Relaxed structures from a DFT study of W in place of Hf at the 180° domain wall on (010) in polar orthorhombic (Pca21) Hf0.5Zr0.5O2

They can include metastable forms and reference structures, such as a clean host or a free molecule. Learned potentials proposed many of the starting structures, and made any amorphous part.

The defect with the wall at one place (Hf27O112WZr28, charge +2), relaxed in r2SCAN+rVV10:
168
Lattice="5.0629 5.2509 0 -5.0629 5.2509 0 0.001 0.0001 35.2089" pbc="T T T"
O -1.236 1.378 0.215
O -3.783 6.522 0.217
O 1.281 6.521 0.217
O -1.236 6.628 0.216
Hf 0.05 2.814 1.176
Zr -2.482 5.082 1.182
Zr 2.581 5.082 1.182
Hf 0.051 8.065 1.176
O -3.133 3.274 2.1
O 1.929 3.275 2.1
O -0.594 4.57 2.129
O -0.594 9.821 2.129
O -0.594 1.937 2.881
O -3.139 5.907 2.906
O 1.924 5.907 2.906
O -0.593 7.188 2.881
Hf 0.058 0.179 3.871
Hf 0.058 5.43 3.871
Zr -2.474 7.709 3.864
Zr 2.589 7.709 3.864
O -1.2 3.871 4.814
O -3.747 4.011 4.811
O 1.316 4.011 4.811
O -1.2 9.122 4.814
O 1.313 1.384 5.238
O -1.204 6.496 5.235
O 3.859 6.496 5.235
O 1.313 6.635 5.238
Hf 0.057 2.802 6.189
Zr -2.475 5.08 6.195
Zr 2.588 5.08 6.195
Hf 0.057 8.053 6.189
O -3.139 3.275 7.142
O 1.924 3.275 7.142
O -0.596 4.559 7.168
O -0.597 9.81 7.168
O -0.601 1.936 7.92
O -3.143 5.894 7.949
O 1.92 5.894 7.949
O -0.601 7.187 7.92
Hf 0.041 0.179 8.885
Hf 0.042 5.43 8.885
Zr -2.491 7.697 8.877
Zr 2.572 7.698 8.877
O 1.268 3.882 9.83
O -1.246 3.992 9.833
O 3.816 3.992 9.834
O 1.268 9.133 9.831
O 1.295 1.372 10.28
O -1.221 6.501 10.282
O 3.842 6.501 10.282
O 1.295 6.623 10.28
Hf 0 2.8 11.188
Zr -2.53 5.071 11.191
Zr 2.531 5.071 11.191
Hf -0.001 8.051 11.188
O -1.873 3.271 12.168
O 0.648 4.547 12.197
O -1.873 8.522 12.17
O 0.651 9.795 12.199
O 0.619 1.929 12.944
O 0.617 7.181 12.944
O -1.902 5.887 12.97
O 3.162 5.89 12.968
Hf -0.039 0.167 13.881
Hf -0.041 5.415 13.884
Zr -2.57 7.695 13.873
Zr 2.49 7.697 13.87
O 1.232 3.851 14.884
O -1.284 4 14.888
O 3.781 4.004 14.886
O 1.23 9.105 14.894
O -1.312 1.386 15.294
O -3.86 6.467 15.302
O 1.205 6.47 15.296
O -1.311 6.636 15.3
Hf -0.038 2.777 16.209
Zr -2.569 5.072 16.217
Zr 2.497 5.079 16.207
Hf -0.036 8.033 16.208
O -1.857 3.292 17.25
O -1.861 8.548 17.24
O 0.67 4.503 17.259
O 0.67 9.748 17.303
O 0.614 1.902 17.973
O -1.909 5.902 17.985
O 3.16 5.908 17.986
O 0.614 7.155 17.96
Hf -0.085 0.155 18.922
Hf -0.067 5.391 18.883
Zr -2.616 7.706 18.879
Zr 2.44 7.698 18.898
O 1.194 3.823 19.947
O -1.312 4.013 19.932
O 3.737 4.018 19.945
O 1.186 9.073 20.043
O 1.148 6.418 20.309
O -1.354 6.64 20.305
O 3.689 6.651 20.336
O 1.148 1.19 20.375
Hf -0.094 2.778 21.25
Zr -2.56 5.095 21.236
Hf -0.103 7.962 21.249
Zr 2.448 5.068 21.258
O -1.922 3.306 22.277
O 0.656 4.463 22.35
O -1.906 8.523 22.264
O 0.525 9.83 22.483
O 0.686 7.133 22.928
O 0.509 1.835 23.036
O -1.889 5.933 22.959
O 3.298 5.877 23.03
Zr -2.643 7.714 23.925
W -0.086 0.158 23.99
Hf -0.09 5.421 23.976
Zr 2.464 7.732 23.974
O 3.775 4.164 24.879
O 1.12 9.119 24.887
O 1.195 3.792 24.984
O -1.356 4.069 24.957
O -3.946 6.325 25.211
O -1.29 1.413 25.293
O 1.182 6.473 25.319
O -1.379 6.734 25.301
Hf -0.089 2.823 26.365
Zr -2.601 5.097 26.383
Zr 2.442 5.12 26.38
Hf -0.067 8.039 26.362
O -1.897 3.308 27.276
O 3.187 3.33 27.251
O 0.63 4.55 27.323
O 0.65 9.777 27.306
O 0.727 1.87 27.92
O -1.818 5.959 27.999
O 3.233 5.966 28.003
O 0.684 7.151 27.983
Hf -0.022 0.174 29.045
Zr -2.55 7.73 29.036
Hf -0.024 5.431 29.068
Zr 2.5 7.727 29.065
O 1.212 3.856 29.959
O -1.308 4.039 29.959
O 3.759 4.038 29.952
O 1.209 9.114 29.967
O -3.817 6.5 30.345
O -1.267 1.401 30.366
O 1.248 6.5 30.375
O -1.275 6.657 30.369
Hf -0.029 2.811 31.384
Zr -2.567 5.095 31.395
Zr 2.505 5.088 31.395
Hf -0.033 8.064 31.388
O -1.892 3.284 32.288
O 0.63 4.575 32.312
O -1.891 8.534 32.29
O 0.627 9.829 32.314
O 0.669 1.932 33.053
O -1.856 5.917 33.086
O 3.206 5.918 33.086
O 0.662 7.188 33.061
Hf 0.011 0.19 34.081
Hf 0.012 5.44 34.079
Zr -2.518 7.712 34.078
Zr 2.544 7.714 34.075
O -1.208 3.888 34.974
O -3.755 4.013 34.978
O 1.308 4.011 34.978
O -1.208 9.138 34.975

The defect with the wall at one place (Hf27O112WZr28, charge +2), relaxed in r2SCAN+rVV10:
168
Lattice="5.0629 5.2509 0 -5.0629 5.2509 0 0.001 0.0001 35.2089" pbc="T T T"
O -1.233 1.371 0.229
O -3.779 6.5 0.231
O 1.283 6.5 0.231
O -1.233 6.623 0.229
Hf 0.062 2.8 1.137
Zr -2.469 5.071 1.14
Zr 2.593 5.071 1.139
Hf 0.063 8.05 1.137
O -3.127 3.27 2.119
O 1.935 3.27 2.117
O -0.586 4.546 2.146
O -0.589 9.794 2.148
O -0.557 1.928 2.893
O -3.099 5.889 2.917
O 1.965 5.886 2.919
O -0.554 7.18 2.893
Hf 0.102 0.166 3.831
Hf 0.104 5.414 3.833
Zr -2.427 7.696 3.82
Zr 2.633 7.694 3.822
O -1.169 3.85 4.833
O -3.718 4.003 4.835
O 1.347 4 4.838
O -1.167 9.104 4.843
O -1.142 6.469 5.245
O -3.687 6.637 5.243
O 1.375 6.635 5.248
O -1.14 1.215 5.251
Hf 0.101 2.776 6.158
Zr -2.434 5.078 6.156
Zr 2.632 5.071 6.166
Hf 0.099 8.032 6.158
O -3.139 3.296 7.189
O 1.92 3.291 7.199
O -0.607 4.503 7.209
O -0.607 9.747 7.252
O -0.551 1.901 7.922
O -3.097 5.907 7.936
O 1.972 5.901 7.935
O -0.551 7.155 7.91
Hf 0.13 5.39 8.832
Zr -2.376 7.697 8.847
Zr 2.679 7.705 8.828
Hf 0.148 0.154 8.871
O -1.131 3.822 9.897
O -3.674 4.018 9.895
O 1.375 4.013 9.881
O -1.123 9.072 9.993
O -1.085 1.189 10.324
O -1.085 6.417 10.258
O 1.416 6.639 10.255
O -3.626 6.65 10.285
Hf 0.157 2.776 11.2
Zr -2.385 5.067 11.207
Zr 2.623 5.094 11.186
Hf 0.166 7.961 11.198
O -3.095 3.271 12.214
O 1.984 3.305 12.227
O -0.594 4.462 12.3
O -0.463 9.829 12.432
O 1.951 5.932 12.909
O -0.624 7.133 12.878
O -0.447 1.834 12.986
O -3.236 5.876 12.979
W 0.148 0.156 13.94
Zr -2.356 2.462 13.874
Hf 0.152 5.42 13.926
Zr -2.401 7.731 13.923
O -3.713 4.164 14.829
O -1.058 9.118 14.837
O -1.133 3.791 14.935
O 1.419 4.069 14.907
O 1.352 1.412 15.242
O 4.009 6.324 15.161
O -1.119 6.473 15.269
O 1.442 6.733 15.251
Hf 0.151 2.822 16.315
Zr -2.379 5.119 16.329
Zr 2.663 5.096 16.333
Hf 0.129 8.038 16.312
O -3.125 3.33 17.201
O 1.959 3.307 17.226
O -0.567 4.549 17.273
O -0.588 9.776 17.256
O -0.664 1.87 17.871
O 1.881 5.958 17.949
O -0.622 7.15 17.933
O -3.171 5.964 17.953
Hf 0.084 0.173 18.995
Hf 0.086 5.43 19.018
Zr -2.438 7.726 19.015
Zr 2.612 7.729 18.985
O -1.15 3.855 19.909
O -3.697 4.037 19.902
O 1.37 4.038 19.909
O -1.147 9.113 19.917
O -1.184 1.249 20.295
O 1.329 1.4 20.316
O -1.185 6.499 20.324
O 1.337 6.656 20.319
Hf 0.091 2.81 21.333
Zr -2.443 5.087 21.344
Zr 2.629 5.095 21.344
Hf 0.095 8.063 21.338
O -3.11 3.282 22.24
O 1.954 3.283 22.237
O -0.568 4.575 22.262
O -0.564 9.828 22.264
O -0.607 1.931 23.003
O -3.144 5.917 23.035
O 1.918 5.916 23.036
O -0.6 7.187 23.01
Hf 0.051 0.189 24.03
Hf 0.05 5.439 24.028
Zr -2.482 7.713 24.025
Zr 2.58 7.711 24.027
O 1.269 3.887 24.924
O -1.246 4.01 24.927
O 3.817 4.012 24.928
O 1.269 9.137 24.924
O -1.219 1.27 25.375
O 1.297 1.377 25.373
O -1.22 6.52 25.376
O 1.296 6.627 25.375
Hf 0.011 2.813 26.334
Zr -2.52 5.081 26.341
Zr 2.543 5.081 26.341
Hf 0.01 8.064 26.334
O -1.868 3.274 27.258
O 0.655 4.569 27.287
O -1.869 8.525 27.258
O 0.655 9.82 27.287
O 0.655 1.936 28.04
O 0.654 7.187 28.04
O -1.863 5.906 28.065
O 3.2 5.906 28.064
Hf 0.004 0.178 29.029
Hf 0.004 5.429 29.029
Zr -2.528 7.708 29.023
Zr 2.535 7.709 29.022
O 1.262 3.87 29.972
O -1.254 4.01 29.969
O 3.809 4.01 29.969
O 1.262 9.121 29.972
O -1.252 1.383 30.396
O -3.798 6.495 30.393
O 1.265 6.495 30.393
O -1.252 6.634 30.396
Hf 0.005 2.801 31.348
Hf 0.005 8.052 31.348
Zr -2.527 5.08 31.354
Zr 2.536 5.08 31.354
O -1.862 3.274 32.3
O 0.659 4.558 32.326
O -1.861 8.525 32.3
O 0.659 9.809 32.326
O 0.664 1.935 33.078
O -1.858 5.893 33.107
O 3.205 5.893 33.107
O 0.664 7.186 33.078
Hf 0.021 0.178 34.043
Hf 0.021 5.429 34.043
Zr -2.509 7.697 34.035
Zr 2.554 7.697 34.035
O -1.206 3.881 34.988
O -3.753 3.991 34.992
O 1.309 3.991 34.991
O -1.206 9.133 34.988

The defect with the wall at one place (Hf27O112WZr28, charge +2), relaxed in r2SCAN+rVV10:
168
Lattice="5.0629 5.2509 0 -5.0629 5.2509 0 0.001 0.0001 35.2089" pbc="T T T"
O -1.253 1.374 0.224
O -3.799 6.511 0.226
O 1.264 6.511 0.226
O -1.253 6.625 0.224
Hf 0.036 2.806 1.159
Zr -2.496 5.076 1.163
Zr 2.567 5.076 1.163
Hf 0.036 8.057 1.159
O -3.15 3.271 2.109
O 1.913 3.271 2.109
O -0.611 4.559 2.137
O -0.611 9.81 2.137
O -0.598 1.934 2.89
O -3.143 5.895 2.915
O 1.919 5.895 2.915
O -0.598 7.185 2.89
Zr -2.482 7.7 3.845
Zr 2.581 7.7 3.845
Hf 0.05 0.172 3.854
Hf 0.051 5.424 3.854
O -1.217 3.865 4.822
O -3.763 4.001 4.82
O 1.3 4.001 4.82
O -1.217 9.115 4.822
O 1.311 1.378 5.246
O -1.206 6.486 5.244
O 3.857 6.487 5.244
O 1.311 6.63 5.247
Hf 0.047 2.793 6.172
Zr -2.485 5.075 6.176
Zr 2.578 5.075 6.177
Hf 0.045 8.043 6.173
O -3.155 3.274 7.154
O 1.911 3.271 7.151
O -0.611 4.545 7.178
O -0.61 9.796 7.177
O -0.604 1.931 7.928
O -0.604 7.182 7.929
O -3.145 5.883 7.958
O 1.918 5.883 7.958
Hf 0.039 0.172 8.867
Hf 0.038 5.421 8.87
Zr -2.494 7.687 8.86
Zr 2.568 7.69 8.858
O 1.267 3.875 9.836
O -1.248 3.978 9.846
O 3.816 3.982 9.843
O 1.265 9.131 9.846
O 1.295 1.365 10.294
O -1.22 6.489 10.293
O 3.843 6.49 10.288
O 1.296 6.62 10.289
Hf -0.008 2.786 11.174
Zr -2.537 5.062 11.179
Zr 2.529 5.068 11.17
Hf -0.006 8.043 11.173
O -1.869 3.269 12.191
O 0.659 4.525 12.202
O -1.873 8.524 12.181
O 0.659 9.768 12.244
O 0.597 7.174 12.949
O 0.598 1.919 12.96
O -1.925 5.882 12.972
O 3.145 5.89 12.971
Hf -0.059 5.394 13.849
Zr -2.606 7.699 13.845
Hf -0.076 0.158 13.887
Zr 2.449 7.69 13.864
O 1.204 3.829 14.904
O -1.302 4.003 14.888
O 3.747 4.009 14.901
O 1.195 9.079 15
O -3.901 6.445 15.343
O 1.162 6.421 15.278
O -1.339 6.632 15.274
O 3.703 6.642 15.304
Hf -0.084 2.777 16.21
Zr -2.549 5.091 16.196
Zr 2.459 5.063 16.217
Hf -0.092 7.963 16.21
O -1.917 3.302 17.236
O -1.9 8.519 17.223
O 0.661 4.463 17.31
O 0.529 9.829 17.443
O -1.888 5.928 17.923
O 0.686 7.134 17.893
O 0.51 1.834 17.998
O 3.3 5.873 17.993
Hf -0.088 5.42 18.937
Zr -2.642 7.712 18.885
Zr 2.466 7.73 18.935
W -0.084 0.155 18.951
O 3.778 4.163 19.841
O 1.122 9.116 19.849
O 1.197 3.789 19.947
O -1.354 4.067 19.918
O -3.945 6.322 20.172
O -1.288 1.411 20.254
O 1.183 6.471 20.28
O -1.378 6.732 20.262
Hf -0.088 2.821 21.326
Zr -2.601 5.095 21.344
Zr 2.442 5.118 21.341
Hf -0.066 8.037 21.323
O -1.894 3.308 22.24
O 3.189 3.33 22.215
O 0.632 4.546 22.287
O 0.652 9.773 22.269
O 0.726 1.867 22.88
O 0.684 7.148 22.942
O -1.819 5.959 22.959
O 3.233 5.965 22.962
Hf -0.028 0.17 24.006
Hf -0.03 5.428 24.029
Zr -2.556 7.729 23.996
Zr 2.494 7.727 24.026
O 1.203 3.849 24.927
O -1.317 4.043 24.928
O 3.75 4.042 24.92
O 1.2 9.107 24.936
O -1.273 1.406 25.324
O -3.823 6.492 25.303
O 1.242 6.492 25.332
O -1.28 6.663 25.326
Hf -0.034 2.805 26.35
Zr -2.572 5.098 26.36
Zr 2.5 5.09 26.36
Hf -0.038 8.057 26.354
O -1.874 3.298 27.273
O 0.649 4.556 27.299
O -1.873 8.548 27.276
O 0.646 9.809 27.301
O 0.681 1.91 27.997
O -1.843 5.936 28.029
O 3.219 5.937 28.028
O 0.673 7.166 28.005
Hf -0.015 0.177 29.046
Hf -0.014 5.427 29.044
Zr -2.546 7.718 29.041
Zr 2.515 7.72 29.039
O 1.229 3.864 29.969
O -1.287 4.026 29.968
O 3.776 4.026 29.968
O 1.229 9.116 29.97
O -1.27 1.393 30.382
O -3.816 6.498 30.38
O 1.247 6.497 30.381
O -1.269 6.643 30.384
Hf -0.023 2.807 31.369
Zr -2.554 5.085 31.377
Zr 2.508 5.085 31.377
Hf -0.023 8.057 31.369
O -1.889 3.277 32.297
O 0.631 4.567 32.322
O -1.889 8.527 32.296
O 0.631 9.818 32.322
O 0.649 1.935 33.071
O -1.872 5.904 33.1
O 3.191 5.905 33.099
O 0.649 7.185 33.071
Hf 0 0.183 34.064
Hf 0 5.434 34.064
Zr -2.531 7.705 34.058
Zr 2.532 7.705 34.058
O -1.226 3.884 34.984
O -3.773 4.001 34.987
O 1.29 4.001 34.987
O -1.226 9.135 34.984

The defect with the wall at one place (Hf27O112WZr28, charge +2), relaxed in r2SCAN+rVV10:
168
Lattice="5.0629 5.2509 0 -5.0629 5.2509 0 0.001 0.0001 35.2089" pbc="T T T"
O -1.262 1.373 0.224
O -3.808 6.511 0.226
O 1.255 6.511 0.227
O -1.262 6.624 0.225
Hf 0.025 2.806 1.159
Zr -2.506 5.076 1.164
Zr 2.556 5.076 1.164
Hf 0.026 8.057 1.159
O 1.899 3.272 2.111
O -0.624 4.557 2.14
O 1.899 8.523 2.111
O -0.624 9.808 2.139
O -0.612 1.934 2.89
O -3.157 5.895 2.915
O 1.906 5.895 2.915
O -0.612 7.185 2.889
Zr -2.494 7.701 3.845
Zr 2.569 7.701 3.845
Hf 0.038 0.172 3.854
Hf 0.038 5.423 3.854
O -1.23 3.861 4.829
O -3.777 4.006 4.826
O 1.286 4.006 4.826
O -1.231 9.112 4.828
O 1.297 1.385 5.243
O -1.22 6.48 5.24
O 3.843 6.48 5.241
O 1.297 6.637 5.243
Hf 0.028 2.789 6.176
Zr -2.503 5.079 6.179
Zr 2.56 5.078 6.181
Hf 0.026 8.04 6.176
O 1.865 3.287 7.174
O -0.658 4.527 7.203
O 1.861 8.541 7.176
O -0.657 9.779 7.202
O -0.639 1.914 7.913
O -3.183 5.9 7.94
O 1.879 5.899 7.94
O -0.641 7.165 7.911
Hf 0.036 0.162 8.87
Hf 0.032 5.414 8.872
Zr -2.498 7.696 8.86
Zr 2.564 7.698 8.859
O -1.244 3.85 9.875
O -3.783 4.003 9.88
O 1.275 3.999 9.87
O -1.237 9.102 9.873
O 1.306 1.379 10.291
O -1.213 6.472 10.284
O 3.853 6.472 10.283
O 1.306 6.636 10.287
Hf 0.027 2.779 11.196
Zr -2.501 5.075 11.205
Zr 2.565 5.073 11.192
Hf 0.029 8.037 11.2
O 1.881 3.272 12.204
O -0.634 4.529 12.216
O 1.87 8.538 12.233
O -0.636 9.786 12.234
O -0.62 1.926 12.982
O -3.159 5.872 13.025
O 1.91 5.883 12.986
O -0.623 7.176 12.967
Hf 0.023 0.163 13.906
Hf 0.045 5.41 13.87
Zr -2.512 7.691 13.882
Zr 2.555 7.685 13.899
O 1.255 3.873 14.888
O -1.252 3.978 14.88
O 3.798 3.977 14.894
O 1.238 9.132 14.989
O -1.211 6.479 15.314
O 3.832 6.479 15.341
O 1.287 6.597 15.309
O 1.29 1.366 15.375
Hf -0.035 2.794 16.211
Zr -2.505 5.089 16.2
Zr 2.516 5.052 16.216
Hf -0.038 7.976 16.211
O -1.915 3.273 17.211
O -1.895 8.497 17.205
O 0.666 4.485 17.29
O 0.528 9.843 17.429
O 0.671 7.151 17.925
O 0.505 1.842 18.017
O -1.899 5.907 17.956
O 3.294 5.86 18.017
Hf -0.07 5.421 18.944
Zr -2.618 7.705 18.891
Zr 2.482 7.726 18.936
W -0.068 0.161 18.955
O 3.797 4.15 19.841
O 1.14 9.13 19.841
O 1.214 3.795 19.937
O -1.337 4.055 19.914
O -3.928 6.332 20.182
O -1.27 1.402 20.26
O 1.204 6.478 20.289
O -1.357 6.723 20.273
Hf -0.071 2.82 21.324
Zr -2.584 5.091 21.343
Zr 2.46 5.113 21.34
Hf -0.049 8.04 21.322
O -1.883 3.302 22.236
O 3.2 3.324 22.214
O 0.642 4.547 22.282
O 0.665 9.775 22.268
O 0.73 1.869 22.887
O 0.688 7.149 22.947
O -1.815 5.954 22.963
O 3.238 5.961 22.965
Hf -0.019 0.17 24.007
Hf -0.021 5.427 24.028
Zr -2.547 7.728 23.998
Zr 2.502 7.726 24.025
O 1.211 3.849 24.927
O -1.309 4.041 24.928
O 3.758 4.04 24.921
O 1.208 9.106 24.936
O -1.266 1.404 25.325
O -3.815 6.492 25.306
O 1.249 6.491 25.332
O -1.273 6.66 25.328
Hf -0.028 2.805 26.35
Zr -2.566 5.096 26.361
Zr 2.505 5.088 26.36
Hf -0.032 8.057 26.355
O -1.87 3.296 27.274
O 0.653 4.556 27.3
O -1.869 8.546 27.276
O 0.649 9.809 27.302
O 0.681 1.909 27.999
O -1.842 5.935 28.03
O 3.22 5.936 28.029
O 0.675 7.165 28.006
Hf -0.015 0.176 29.046
Hf -0.014 5.426 29.044
Zr -2.546 7.718 29.042
Zr 2.516 7.72 29.04
O 1.228 3.863 29.97
O -1.288 4.026 29.969
O 3.775 4.025 29.969
O 1.228 9.115 29.971
O -1.27 1.392 30.383
O -3.817 6.497 30.381
O 1.246 6.496 30.382
O -1.27 6.642 30.384
Hf -0.026 2.807 31.37
Zr -2.557 5.084 31.378
Zr 2.506 5.084 31.377
Hf -0.025 8.057 31.369
O -1.893 3.276 32.297
O 0.627 4.567 32.323
O -1.894 8.526 32.297
O 0.627 9.818 32.323
O 0.643 1.934 33.072
O -1.879 5.904 33.1
O 3.184 5.905 33.1
O 0.643 7.185 33.072
Hf -0.007 0.183 34.064
Hf -0.008 5.434 34.064
Zr -2.538 7.705 34.058
Zr 2.525 7.705 34.058
O -1.234 3.884 34.985
O -3.782 4.001 34.988
O 1.281 4.001 34.989
O -1.234 9.136 34.985

The defect with the wall at one place (Hf27O112WZr28, charge +2), relaxed in r2SCAN+rVV10:
168
Lattice="5.0629 5.2509 0 -5.0629 5.2509 0 0.001 0.0001 35.2089" pbc="T T T"
O -1.208 1.372 0.218
O -3.755 6.51 0.221
O 1.308 6.51 0.221
O -1.208 6.623 0.218
Hf 0.079 2.805 1.155
Zr -2.453 5.076 1.16
Zr 2.61 5.076 1.16
Hf 0.079 8.056 1.155
O -3.111 3.273 2.108
O 1.952 3.272 2.107
O -0.572 4.556 2.136
O -0.572 9.807 2.136
O -0.559 1.933 2.885
O -3.104 5.896 2.91
O 1.959 5.896 2.91
O -0.559 7.184 2.885
Zr -2.439 7.702 3.842
Zr 2.624 7.702 3.842
Hf 0.093 0.172 3.85
Hf 0.093 5.423 3.85
O -1.175 3.861 4.827
O -3.721 4.008 4.826
O 1.341 4.008 4.825
O -1.175 9.112 4.827
O -1.164 1.229 5.237
O -1.164 6.48 5.237
O -3.71 6.639 5.24
O 1.353 6.639 5.24
Hf 0.082 2.79 6.175
Zr -2.447 5.08 6.179
Zr 2.615 5.08 6.179
Hf 0.083 8.041 6.175
O -3.148 3.293 7.179
O 1.914 3.292 7.177
O -0.604 4.527 7.203
O -0.608 9.776 7.206
O -0.588 1.913 7.909
O -3.129 5.905 7.935
O 1.935 5.903 7.937
O -0.586 7.165 7.909
Hf 0.092 0.165 8.868
Hf 0.094 5.413 8.871
Zr -2.437 7.702 8.858
Zr 2.624 7.7 8.86
O -1.18 3.847 9.878
O -3.729 4.012 9.881
O 1.336 4.008 9.883
O -1.179 9.101 9.888
O -1.149 1.214 10.287
O -1.15 6.468 10.281
O -3.696 6.644 10.279
O 1.365 6.643 10.285
Hf 0.087 2.778 11.201
Zr -2.446 5.083 11.2
Zr 2.62 5.075 11.209
Hf 0.086 8.034 11.2
O -3.153 3.298 12.231
O 1.905 3.293 12.24
O -0.618 4.51 12.246
O -0.622 9.753 12.291
O -0.578 1.907 12.966
O -3.122 5.909 12.979
O 1.946 5.901 12.98
O -0.575 7.162 12.955
Hf 0.114 0.161 13.915
Hf 0.098 5.398 13.878
Zr -2.408 7.7 13.892
Zr 2.644 7.704 13.874
O -1.165 3.835 14.921
O -3.71 4.014 14.928
O 1.342 4.01 14.918
O -1.157 9.09 15.027
O -1.123 6.436 15.311
O -3.665 6.644 15.329
O 1.378 6.631 15.308
O -1.123 1.204 15.376
Hf 0.121 2.789 16.228
Zr -2.421 5.066 16.243
Zr 2.588 5.097 16.237
Hf 0.132 7.977 16.238
O -3.074 3.243 17.212
O 1.984 3.284 17.237
O -0.573 4.496 17.292
O -0.447 9.849 17.435
O -3.246 5.85 18.044
O 1.945 5.911 18
O -0.628 7.164 17.954
O -0.478 1.842 18.053
Zr 2.602 7.735 18.943
W 0.047 0.19 18.989
Hf 0.08 5.431 18.969
Zr -2.484 7.685 18.95
O 3.871 4.093 19.837
O 1.214 9.232 19.781
O 1.302 3.869 19.9
O -1.241 3.998 19.894
O -1.149 1.194 20.259
O 1.256 1.326 20.281
O -1.207 6.526 20.323
O 1.345 6.691 20.32
Hf 0.027 2.827 21.313
Zr -2.494 5.088 21.322
Zr 2.537 5.087 21.323
Hf 0.022 8.064 21.315
O -1.857 3.256 22.186
O -4.372 4.554 22.229
O 0.666 4.574 22.237
O -1.86 8.524 22.168
O 0.705 1.915 22.955
O -1.828 5.916 22.998
O 3.246 5.927 22.978
O 0.677 7.175 22.973
Hf 0.031 0.174 24.005
Hf 0.023 5.427 24.023
Zr -2.506 7.717 24.004
Zr 2.552 7.719 24.01
O 1.264 3.859 24.914
O -1.255 4.023 24.912
O 3.81 4.024 24.902
O 1.263 9.112 24.919
O -1.217 1.392 25.321
O -3.763 6.494 25.319
O 1.3 6.493 25.325
O -1.22 6.645 25.33
Hf 0.023 2.8 26.34
Zr 2.557 5.085 26.349
Hf 0.022 8.054 26.342
Zr -2.511 5.087 26.353
O -1.822 3.288 27.262
O -4.365 4.554 27.29
O 0.699 4.553 27.287
O -1.821 8.54 27.261
O 0.723 1.91 27.996
O -1.798 5.928 28.026
O 3.266 5.929 28.023
O 0.721 7.162 27.998
Hf 0.035 0.173 29.038
Hf 0.036 5.423 29.036
Zr -2.496 7.714 29.032
Zr 2.566 7.715 29.032
O 1.279 3.861 29.962
O -1.237 4.021 29.96
O 3.826 4.021 29.96
O 1.279 9.113 29.962
O -1.22 1.388 30.375
O -3.766 6.494 30.373
O 1.297 6.493 30.373
O -1.219 6.639 30.376
Hf 0.026 2.804 31.362
Zr -2.505 5.081 31.37
Zr 2.557 5.081 31.37
Hf 0.026 8.054 31.362
O -1.841 3.273 32.29
O -4.384 4.565 32.316
O 0.679 4.565 32.316
O -1.841 8.524 32.29
O 0.696 1.932 33.064
O -1.826 5.903 33.093
O 3.237 5.903 33.093
O 0.696 7.183 33.064
Hf 0.045 0.181 34.057
Hf 0.045 5.432 34.058
Zr -2.485 7.703 34.052
Zr 2.578 7.703 34.052
O -1.181 3.883 34.98
O -3.729 3.999 34.983
O 1.334 3.999 34.983
O -1.181 9.134 34.979
